Relaxed structures: amorphous Hf62Zr11Te27 oxide

A learned potential made each cell by melting and quenching, and DFT then relaxed it at 0 K.

A cell of the glass, with its volume free (Hf21O68Te9Zr4), relaxed in r2SCAN+rVV10:
102
Lattice="11.2259 0 0 0 11.2259 0 0 0 11.2259" pbc="T T T"
O 8.548 3.601 0.059
O 7.722 0.713 0.21
Te 2.043 4.652 0.217
O 0.17 4.969 0.321
O 0.048 0.678 0.385
O 5.778 3.855 0.37
O 0.175 7.575 0.424
O 9 9.52 0.529
Hf 5.735 11.058 0.494
Hf 9.426 1.734 0.814
O 6.288 6.435 0.897
Hf 2.176 0.792 1.037
O 5.423 9.017 0.966
O 1.897 2.876 1.145
O 8.929 6.046 1.143
Hf 11.156 9.758 1.066
O 4.156 0.815 1.153
Hf 7.357 4.67 1.367
Te 10.678 6.284 1.668
O 10.391 2.978 1.958
O 1.719 10.116 1.974
Te 5.63 7.596 2.189
O 7.654 2.673 2.299
O 6.59 11.076 2.348
O 10.01 11.062 2.406
O 10.177 8.371 2.479
Hf 8.263 10.03 2.669
O 1.65 1.13 2.981
Zr 0.816 2.957 3.026
O 1.409 4.911 3.007
O 7.215 8.236 2.969
O 6.882 5.157 3.261
Te 6.824 1.718 3.694
O 8.304 0.645 4.017
Hf 2.17 10.607 4.082
O 9.394 4.546 4.543
Hf 10.212 7.973 4.457
O 0.305 9.617 4.528
O 10.69 2.237 4.563
O 8.828 9.505 4.572
Zr 10.349 0.191 4.723
O 0.714 6.937 4.68
O 2.068 3.164 4.787
O 3.833 5.812 4.845
O 3.689 0.386 4.875
Hf 1.906 5.199 4.927
Zr 7.443 5.269 5.112
O 2.901 9.054 5.168
O 6.134 10.136 5.239
O 7.342 2.871 5.312
O 8.713 6.963 5.442
O 1.144 0.46 5.493
O 6.166 6.953 5.62
Zr 7.209 8.62 5.83
Te 9.971 3.479 5.965
Hf 1.464 8.216 6.146
Hf 2.545 1.81 6.205
O 0.308 4.608 6.233
O 5.812 4.58 6.304
O 9.662 0.02 6.528
O 4.587 1.938 6.51
O 10.538 8.36 6.512
Hf 4.912 11.048 6.512
Te 4.385 5.855 6.647
O 2.209 6.516 6.821
O 3.135 4.328 6.971
Hf 6.245 2.747 7.147
O 8.752 4.871 7.081
O 3.107 0.04 7.488
O 6.521 0.682 7.587
O 5.17 9.249 7.634
O 1.405 2.518 7.709
Hf 9.405 6.788 7.651
O 8.075 8.408 7.671
Hf 10.408 9.992 7.853
O 1.116 9.102 7.972
Hf 1.384 4.733 8.132
O 0.089 6.398 8.277
O 7.768 2.715 8.506
O 0.413 0.173 8.554
O 5.292 3.702 8.789
O 10.845 3.806 8.863
Hf 2.306 10.495 9.125
O 3.018 8.4 9.203
O 8.948 10.457 9.219
O 10.129 8.336 9.257
Hf 7.692 0.85 9.367
Hf 8.971 4.073 9.379
O 8.649 6.014 9.351
Te 4.931 8.723 9.434
Hf 0.485 1.909 9.481
Hf 0.981 7.697 9.64
O 2.063 5.973 9.834
O 9.652 1.78 9.938
O 1.893 3.571 9.902
O 6.658 10.073 9.985
O 5.748 1.365 10.147
Te 8.323 8.804 10.093
O 2.247 0.992 10.213
O 4.196 10.324 10.179
Te 4.723 2.924 10.38
O 1.022 9.595 10.563

A cell of the glass, with its volume free (Hf21O68Te9Zr4), relaxed in r2SCAN+rVV10:
102
Lattice="11.1256 0 0 0 11.1256 0 0 0 11.1256" pbc="T T T"
O 6.267 4.212 0.211
Te 3.518 8.601 0.339
O 10.62 5.319 0.394
O 1.728 1.87 0.543
O 5.21 9.352 0.683
Hf 3.424 2.908 0.836
Hf 9.446 9.608 0.828
O 2.514 10.104 0.813
O 10.562 0.268 0.883
O 5.337 1.907 0.881
O 6.083 6.666 0.904
O 10.2 2.822 1.136
O 10.579 7.925 1.498
O 4.311 4.673 1.791
O 1.663 6.514 1.808
Te 6.3 4.944 2.124
O 7.797 8.912 2.098
O 3.776 7.988 2.309
Hf 5.876 8.345 2.338
Hf 9.999 1.351 2.643
O 3.519 1.768 2.642
O 7.848 1.111 2.726
Hf 5.811 1.38 2.767
O 9.759 10.391 2.765
Hf 3.389 6.062 3.037
Te 0.484 7.408 2.976
O 1.387 3.456 3.145
O 5.89 10.518 3.158
O 5.568 6.358 3.307
O 0.822 0.81 3.357
O 5.966 3.347 3.387
O 10.183 6.28 3.705
Hf 8.008 10.271 3.683
Te 2.157 1.949 3.978
O 9.874 2.957 4.052
O 1.64 5.866 4.138
Hf 11.093 4.507 4.43
O 5.774 8.575 4.455
O 3.882 4.561 4.553
O 5.169 1.344 4.822
O 9.284 0.68 4.948
O 3.628 7.106 4.928
O 9.138 8.861 4.918
O 3.17 10.658 5.046
Te 1.799 9.432 5.238
Hf 5.179 3.23 5.461
Hf 5.241 10.455 5.48
O 7.219 10.463 5.577
Te 5.443 7.082 5.688
Hf 9.644 7.098 5.795
Hf 8.833 2.539 5.913
O 1.143 3.926 5.95
O 7.038 3.391 5.989
O 9.687 4.731 5.998
Hf 2.622 5.375 5.99
O 0.367 6.433 6.225
O 0.501 10.378 6.202
Zr 9.09 10.389 6.501
O 3.746 3.589 6.935
O 8.068 6.804 6.906
O 5.045 8.581 6.869
O 2.254 8.691 6.919
O 4.256 6.154 7.101
O 8.246 1.139 7.318
O 10.34 2.713 7.314
O 5.097 11.038 7.335
O 10.006 8.531 7.377
Zr 11.114 4.786 7.667
Te 0.649 1.525 7.983
O 1.997 5.544 7.988
O 10.281 11.069 8.135
O 7.862 9.661 8.164
Hf 3.455 7.634 8.326
Zr 0.613 9.367 8.296
Hf 8.428 7.632 8.678
Hf 5.908 9.979 8.739
O 1.38 3.242 8.799
O 10.423 6.463 8.831
Hf 3.409 4.249 8.874
O 5.517 4.188 8.981
O 1.676 11.036 8.976
O 6.449 7.74 9.223
O 1.743 8.016 9.225
Hf 8.666 0.785 9.292
O 6.468 0.672 9.459
O 10.141 3.996 9.522
O 4.141 9.182 9.453
O 7.951 5.59 9.586
O 3.986 6.181 9.704
O 10.917 1.557 9.771
O 3.885 2.537 10.005
O 8.041 2.619 10.046
Hf 5.931 2.495 10.114
Hf 5.963 5.947 10.086
O 11.053 9.5 10.336
O 9.228 7.776 10.639
Te 11.038 7.014 10.659
O 8.338 10.554 10.675
Te 8.796 4.322 10.832
Hf 0.501 3.353 10.894
Zr 1.075 0.035 10.96
O 2.297 4.315 11.004

A cell of the glass, with its volume free (Hf21O66Te9Zr3), relaxed in r2SCAN+rVV10:
99
Lattice="11.0621 0 0 0 11.0621 0 0 0 11.0621" pbc="T T T"
O 11.047 5.28 0.099
O 8.497 5.727 0.111
Hf 10.03 7.017 0.345
Hf 8.155 1.305 0.698
O 10.497 9.089 0.667
O 4.513 4.692 0.754
O 4.896 10.236 0.983
O 2.372 1.824 1.185
O 7.79 10.238 1.275
Hf 4.587 1.198 1.355
O 9.17 3.109 1.449
Te 6.044 5.66 1.402
O 6.442 1.713 1.536
O 2.104 9.427 1.454
O 2.169 5.974 1.636
O 9.935 0.656 1.803
Hf 2.784 3.755 1.806
Hf 3.228 7.833 1.929
Zr 1.2 0.276 2.113
O 5.123 7.167 2.102
O 8.606 7.762 2.14
Hf 9.491 9.763 2.206
O 10.754 6.603 2.316
O 0.81 3.891 2.453
O 4.281 2.786 2.755
O 3.301 0.297 2.911
O 6.145 4.844 3.084
Hf 10.096 2.573 3.17
Te 1.19 5.611 3.434
Te 9.128 6.411 3.438
O 0.13 9.886 3.391
O 0.657 1.502 3.511
O 3.023 4.753 3.648
O 2.114 7.404 3.603
O 4.015 8.886 3.892
O 8.43 1.911 4.178
Te 6.919 8.955 4.221
O 8.688 9.678 4.256
Hf 4.822 4.108 4.421
O 7.417 7.112 4.375
Te 4.229 10.712 4.38
O 10.091 4.069 4.611
O 10.095 7.352 4.767
O 5.297 2.191 5.241
O 4.689 6.295 5.191
Hf 10.705 9.34 5.258
Hf 3.078 7.545 5.438
O 2.808 10.747 5.53
O 6.697 4.44 5.717
Zr 7.393 2.301 5.779
O 6.293 8.714 5.939
O 1.952 6.073 5.992
O 1.349 8.751 6.11
O 10.967 0.083 6.249
Hf 6.421 6.406 6.176
O 3.862 4.046 6.325
Te 10.122 4.281 6.536
Te 3.836 2.14 6.848
O 0.739 3.481 6.756
O 7.129 0.638 6.898
O 9.097 2.762 6.867
O 9.426 9.109 6.963
O 3.684 8.327 7.223
O 8.22 6.71 7.263
Hf 2.194 4.791 7.444
Hf 2.425 9.979 7.495
O 4.105 0.192 7.739
Te 9.852 7.534 7.867
O 5.347 2.454 8.05
O 5.789 6.632 8.045
Te 10.699 0.335 8.076
O 1.479 0.843 8.27
Hf 5.998 0.41 8.472
O 2.91 3.002 8.489
O 0.401 9.699 8.615
O 0.912 5.517 8.679
O 9.034 4.825 8.835
O 3.526 5.611 9.025
O 5.601 9.521 9.098
Hf 4.447 7.793 9.152
Zr 7.469 6.037 9.319
O 2.912 9.381 9.351
O 8.977 7.777 9.554
Hf 4.488 3.815 9.779
O 6.297 4.528 9.841
O 0.141 2.752 9.948
Hf 1.851 1.964 10.138
O 8.519 2.263 10.124
O 7.002 0.229 10.203
O 0.602 7.511 10.252
Hf 1.817 5.866 10.419
O 4.297 1.898 10.549
Hf 9.617 3.875 10.541
O 6.11 7.503 10.532
Hf 1.351 9.319 10.627
O 2.479 3.902 10.791
O 3.217 7.461 10.921
O 1.01 0.225 10.966
Hf 6.388 9.527 11.034

A cell of the glass, with its volume free (Hf20O66Te9Zr4), relaxed in r2SCAN+rVV10:
99
Lattice="10.9792 0 0 0 10.9792 0 0 0 10.9792" pbc="T T T"
Hf 9.785 5.687 0.314
O 2.045 6.363 0.313
O 6.573 2.033 0.496
Hf 3.968 5.507 0.463
Hf 1.056 0.378 0.659
O 10.399 1.667 0.668
O 0.793 9.266 0.751
O 5.967 6.18 0.92
O 5.933 9.017 1.016
Hf 7.015 4.071 1.082
O 10.223 7.412 1.098
O 9.086 9.59 1.183
Zr 2.532 8.334 1.346
O 2.866 10.474 1.544
Te 7.092 7.6 1.56
O 1.815 1.925 1.783
O 8.538 3.063 1.948
O 2.955 4.275 1.937
O 10.971 4.891 1.88
O 8.389 5.494 1.858
Te 9.392 1.24 2.241
O 3.582 6.592 2.214
O 0.029 10.942 2.507
O 5.88 3.908 2.695
Hf 10.383 8.871 2.652
O 1.145 7.525 2.789
Te 4.446 10.559 2.803
Te 3.121 2.627 2.875
Hf 1.588 5.614 2.973
O 3.852 8.788 3.066
Hf 9.585 4.27 3.257
O 6.464 7.529 3.371
O 10.197 2.361 3.6
Hf 4.423 6.927 4.068
O 9.302 7.695 4.076
O 1.962 3.293 4.218
O 3.344 0.184 4.261
O 7.138 1.797 4.33
O 8.993 10.267 4.28
O 5.649 10.08 4.377
O 0.089 5.211 4.503
O 0.531 9.362 4.459
Hf 6.337 3.607 4.601
O 8.193 4.884 4.633
O 2.88 5.738 4.678
O 5.75 5.681 4.859
Hf 7.337 0.024 5.123
Te 1.079 0.071 5.069
O 4.451 3.159 5.088
Hf 7.501 6.767 5.142
Hf 9.67 8.91 5.745
O 4.398 8.006 5.769
Hf 2.935 4.022 5.981
Hf 4.309 10.031 6.033
O 7.598 8.842 6.076
O 2.31 10.253 6.325
Hf 10.69 5.687 6.394
O 0.412 7.738 6.516
O 10.766 10.666 6.482
O 5.67 0.393 6.616
O 9.063 6.944 6.59
O 6.743 3.398 6.753
O 8.219 0.449 6.874
O 6.589 6.601 7.096
O 4.373 4.953 7.232
O 1.4 5.028 7.307
O 2.663 2.511 7.402
O 9.504 4.428 7.352
Zr 4.639 7.224 7.821
O 2.531 7.359 7.881
Te 1.185 8.7 7.963
O 4.499 9.281 7.976
O 10.805 1.978 8.073
Te 5.981 4.366 8.116
O 9.654 9.134 8.079
Hf 9.757 0.325 8.232
Zr 7.842 7.985 8.211
Hf 6.709 0.813 8.273
O 5.41 2.551 8.804
O 7.255 9.935 8.938
O 8.386 1.752 9.025
Te 1.713 2.638 9.049
Hf 9.586 3.462 8.996
Hf 1.858 5.876 9.312
O 6.071 7.658 9.283
O 0.508 7.564 9.372
O 3.959 6.182 9.511
O 5.3 0.387 9.829
O 10.956 4.845 9.819
O 8.791 7.257 9.923
O 10.735 10.663 9.913
O 2.247 1.068 9.957
O 2.797 4.058 9.966
Zr 5.256 9.348 10.042
O 8.368 4.376 10.364
O 3.529 8.629 10.612
Hf 10.027 8.834 10.57
Te 4.881 2.109 10.709
O 5.278 4.059 10.862

A cell of the glass, with its volume free (Hf21O68Te9Zr4), relaxed in r2SCAN+rVV10:
102
Lattice="10.9535 0 0 0 10.9535 0 0 0 10.9535" pbc="T T T"
Hf 8.395 9.347 0.005
O 10.288 8.342 0.241
O 0.748 3.825 0.424
Hf 6.212 1.55 0.5
O 0.963 6.476 0.545
O 8.875 5.286 0.62
O 8.514 1.73 0.734
Te 2.656 3.435 0.818
O 6.375 3.674 0.907
Zr 3.262 6.928 0.889
O 4.642 8.505 0.908
O 4.798 0.193 0.959
Zr 9.684 3.489 1.14
O 7.851 7.74 1.25
Te 7.268 5.88 1.446
Hf 0.678 9.45 1.56
O 9.464 10.112 1.633
O 7.071 9.904 2.086
O 2.493 5.244 2.234
O 2.026 7.927 2.15
Te 5.037 9.798 2.221
O 2.633 10.33 2.211
O 4.763 6.385 2.271
O 6.633 1.435 2.509
Hf 8.579 0.746 2.637
O 10.196 2.003 2.573
O 8.308 3.75 2.799
O 10.671 4.607 2.763
Hf 0.617 6.376 2.759
O 4.576 3.504 2.891
O 0.461 10.803 3.105
Te 2.222 0.909 3.22
O 10.617 8.255 3.154
Hf 8.446 8.493 3.202
O 8.528 6.475 3.37
Hf 6.595 3.106 3.594
Te 4.143 5.186 3.562
O 4.067 0.85 3.808
Hf 10.043 3.247 4.203
O 6.139 5.115 4.258
O 8.923 10.311 4.287
O 6.832 8.245 4.428
O 8.179 1.928 4.5
O 1.478 6.34 4.529
O 1.023 3.254 4.776
Zr 0.007 9.967 4.918
O 1.871 0.346 5.099
Te 2.73 7.613 5.228
Hf 7.907 6.199 5.282
O 5.571 2.55 5.395
O 10.376 1.227 5.485
O 9.19 4.555 5.514
O 9.25 7.86 5.497
O 6.383 0.097 5.684
O 1.328 8.691 5.711
Zr 4.401 0.592 5.756
O 4.246 9.498 5.765
Hf 8.402 0.535 6.064
Hf 6.145 8.991 6.177
Hf 1.121 2.053 6.297
Te 5.177 4.044 6.523
O 7.022 4.412 6.544
O 3.19 2.014 6.601
O 6.588 7.043 6.663
O 2.923 6.692 6.845
O 10.397 10.081 6.942
O 7.861 9.724 7.098
O 10.831 3.413 7.386
Hf 9.306 8.337 7.441
Hf 8.852 4.076 7.535
O 8.822 6.237 7.524
O 8.486 1.916 7.55
O 5.198 2.982 8.074
O 4.436 0.221 8.172
O 5.352 8.508 8.216
O 2.459 9.477 8.212
O 1.227 1.238 8.3
O 2.608 3.813 8.283
O 5.024 5.51 8.495
Hf 2.975 5.834 8.623
Hf 6.9 6.602 8.646
Hf 3.483 1.951 8.714
O 0.051 8.107 8.686
Hf 0.676 10.216 8.87
O 7.57 4.701 9.023
O 0.959 5.5 9.083
Hf 0.757 3.409 9.234
Te 4.06 9.479 9.206
O 8.137 8.089 9.293
Hf 8.578 1.342 9.572
O 9.653 10.552 9.587
O 6.892 2.335 9.692
O 9.761 3.05 9.808
O 3.206 7.417 9.846
Hf 5.827 4.082 9.959
Te 10.618 6.75 10.122
O 2.128 2.23 10.288
O 7.206 10.894 10.435
O 4.521 2.454 10.5
O 3.445 4.894 10.741
O 6.282 6.124 10.667
O 1.245 10.179 10.735

A cell of the glass, with its volume free (Hf21O66Te9Zr3), relaxed in r2SCAN+rVV10:
99
Lattice="11.0534 0 0 0 11.0534 0 0 0 11.0534" pbc="T T T"
Hf 3.129 5.178 0.042
Te 7.123 1.719 0.063
O 5.387 1.274 0.54
O 0.168 6.979 0.649
O 7.935 0.159 0.733
O 4.814 5.839 0.746
Hf 1.721 8.494 0.733
Hf 4.587 10.344 0.816
O 9.126 9.081 0.944
O 8.638 6.057 0.994
O 0.491 10.303 1.017
O 9.916 1.659 1.172
O 2.009 4.555 1.533
O 6.228 9.357 1.541
Te 2.927 2.132 1.687
Hf 6.466 6.428 1.656
O 3.559 8.752 1.731
Te 9.365 3.327 1.81
Hf 9.783 7.446 1.992
Hf 9.754 10.773 2.007
O 3.649 0.431 2.293
O 1.274 1.64 2.346
O 6.832 4.683 2.437
O 1.71 7.397 2.551
O 10.808 3.706 2.916
O 8.004 7.595 3.096
Zr 1.206 5.431 3.156
O 5.458 7.354 3.154
O 8.375 2.663 3.285
O 10.281 9.11 3.266
O 10.322 6.268 3.539
Te 3.524 8.076 3.565
Hf 6.678 9.14 3.609
O 7.966 10.733 3.594
O 10.406 0.594 3.788
O 3.044 5.589 4.024
O 4.753 9.693 3.955
O 2.173 9.689 4.052
Hf 0.709 2.203 4.209
O 2.886 2.287 4.167
Hf 7.105 4.178 4.321
Hf 3.479 0.248 4.607
O 1.198 4.058 4.816
O 5.203 1.108 4.932
Hf 0.328 9.834 4.892
O 5.266 3.936 5.042
Hf 9.088 7.213 5.017
Hf 8.64 0.977 5.086
Hf 3.242 4.017 5.273
O 8.011 5.61 5.265
O 0.041 7.908 5.417
O 7.27 8.434 5.439
O 1.422 0.686 5.47
O 7.58 2.697 5.581
O 10.25 2.2 5.859
O 9.829 10.713 6.17
Te 1.283 6.424 6.265
O 2.863 7.676 6.294
Zr 5.707 2.251 6.444
O 3.76 10.351 6.445
O 10.462 5.338 6.558
O 7.284 0.622 6.714
O 3.588 2.734 6.867
O 9.162 7.91 6.977
O 2.475 4.946 7.074
O 0.871 9.786 7.073
Hf 0.276 0.807 7.226
Hf 7.199 8.153 7.445
Te 9.82 3.876 7.497
O 5.138 8.241 7.619
Te 3.347 8.967 7.598
O 6.158 3.911 7.667
O 0.361 2.917 7.941
O 0.823 7.178 7.949
O 5.093 1.249 8.217
O 7.261 6.351 8.292
Hf 10.388 9.01 8.321
Te 6.334 10.943 8.264
O 1.888 1.07 8.533
Zr 2.476 3.118 8.516
Te 5.595 5.121 8.904
O 8.141 9.338 8.899
O 10.562 11.038 8.971
O 7.472 1.099 9.342
O 9.955 4.842 9.288
O 9.747 7.396 9.548
O 4.071 3.885 9.703
O 1.587 4.644 9.721
Hf 0.522 6.372 9.77
O 0.771 8.955 9.843
Hf 8.385 6.023 10.045
Hf 1.223 0 10.226
O 6.882 4.554 10.178
O 5.741 10.149 10.155
O 2.434 6.972 10.556
O 6.942 7.386 10.823
O 2.904 10.011 10.762
Hf 7.48 9.286 10.884
O 2.287 1.675 10.99
